Relaxed structures: CdSe/Zn0.5625Cd0.4375Te on ZnTe(001)

Each layer is strained to the substrate's lattice, and an alloy is one quasirandom cell.

Bulk Zn0.5625Cd0.4375Te, strained in its (001) plane (7 Cd, 16 Te and 9 Zn atoms), relaxed in r2SCAN+rVV10:
32
Lattice="8.6083 0 0 0 8.6083 0 0 0 13.0126" pbc="T T T"
Zn 0.035 0.033 0.746
Zn 4.266 0.037 0.743
Zn 0.04 4.265 0.752
Cd 4.261 4.263 0.756
Te 6.45 0.004 2.19
Te 2.154 0.104 2.314
Te 6.555 4.308 2.334
Te 2.052 4.196 2.463
Zn 2.142 2.091 4.035
Cd 6.468 2.098 4.038
Cd 2.138 6.509 4.033
Cd 6.467 6.518 4.036
Te 0.108 2.039 5.689
Te 4.198 2.051 5.67
Te 4.302 6.555 5.8
Te 8.607 6.557 5.82
Zn 0.034 0.037 7.386
Zn 4.266 0.04 7.384
Cd 0.044 4.256 7.377
Cd 4.259 4.261 7.376
Te 6.464 0.115 8.86
Te 2.137 0.007 8.978
Te 6.457 4.203 9.079
Te 2.151 4.308 9.199
Zn 2.132 2.094 10.604
Zn 6.481 2.091 10.603
Zn 2.13 6.522 10.604
Cd 6.489 6.531 10.603
Te 4.305 2.043 12.078
Te 0.004 2.136 12.173
Te 4.201 6.56 12.193
Te 0.112 6.464 12.289

A superlattice of the two layers (35 Cd, 24 Se, 24 Te and 13 Zn atoms), relaxed in r2SCAN:
96
Lattice="8.6083 0 0 0 8.6083 0 0 0 37.9734" pbc="T T T"
Cd 0.009 0.033 0.829
Cd 4.291 0.035 0.782
Cd 0.009 4.268 0.793
Cd 4.29 4.272 0.78
Se 6.441 0.02 2.331
Se 2.154 4.293 2.346
Se 6.449 4.281 2.317
Se 2.163 0.009 2.359
Cd 6.45 6.451 3.846
Cd 2.152 2.155 3.899
Cd 6.45 2.156 3.892
Cd 2.151 6.452 3.874
Se 4.303 2.154 5.429
Se 8.602 2.153 5.424
Se 4.309 6.455 5.402
Se 8.596 6.456 5.397
Cd 8.603 4.313 6.949
Cd 4.301 8.601 6.949
Cd 8.603 8.601 6.949
Cd 4.302 4.313 6.95
Se 2.15 4.307 8.484
Se 6.451 4.307 8.485
Se 2.149 8.607 8.487
Se 6.451 8.607 8.487
Cd 2.155 2.155 10.023
Cd 6.447 2.155 10.02
Cd 2.155 6.455 10.024
Cd 6.447 6.455 10.022
Se 8.603 6.446 11.546
Se 4.304 2.156 11.573
Se 8.602 2.166 11.55
Se 4.303 6.454 11.57
Cd 4.309 4.308 13.118
Cd 8.598 4.309 13.102
Cd 4.31 8.607 13.108
Cd 8.599 8.607 13.059
Se 2.143 4.312 14.64
Se 2.127 8.603 14.603
Se 6.479 8.595 14.63
Se 6.461 4.321 14.667
Cd 2.117 2.139 16.141
Cd 6.492 2.139 16.161
Cd 2.118 6.473 16.165
Cd 6.496 6.474 16.218
Se 4.296 2.05 17.634
Se 4.283 6.567 17.678
Se 0.01 2.167 17.755
Se 0.029 6.442 17.801
Zn 0.026 0.02 19.047
Zn 4.277 0.024 19.025
Zn 0.027 4.282 19.095
Cd 4.272 4.293 19.067
Te 6.448 0.004 20.488
Te 2.159 0.082 20.585
Te 6.546 4.312 20.661
Te 2.061 4.213 20.76
Zn 2.146 2.085 22.294
Cd 6.467 2.091 22.334
Cd 2.141 6.515 22.329
Cd 6.466 6.53 22.336
Te 4.191 2.043 23.947
Te 0.119 2.03 23.96
Te 0.001 6.55 24.11
Te 4.302 6.55 24.093
Zn 0.038 0.034 25.661
Zn 4.265 0.036 25.662
Cd 0.049 4.241 25.653
Cd 4.259 4.248 25.654
Te 6.466 0.118 27.127
Te 2.14 0.006 27.249
Te 6.46 4.201 27.355
Te 2.153 4.305 27.478
Zn 2.141 2.089 28.875
Zn 6.487 2.088 28.874
Zn 2.139 6.525 28.874
Cd 6.496 6.537 28.871
Te 4.311 2.025 30.346
Te 0.011 2.121 30.435
Te 4.208 6.572 30.463
Te 0.119 6.477 30.554
Zn 0.039 0.034 32.045
Zn 4.267 0.036 32.048
Zn 0.043 4.264 31.994
Cd 4.259 4.259 32.006
Te 6.456 0.008 33.491
Te 2.153 0.112 33.626
Te 6.56 4.304 33.558
Te 2.049 4.19 33.698
Zn 2.136 2.128 35.319
Cd 6.473 2.132 35.302
Cd 2.133 6.478 35.291
Cd 6.474 6.485 35.288
Te 4.21 2.153 36.923
Te 0.095 2.131 36.964
Te 4.307 6.458 37.029
Te 8.604 6.471 37.072
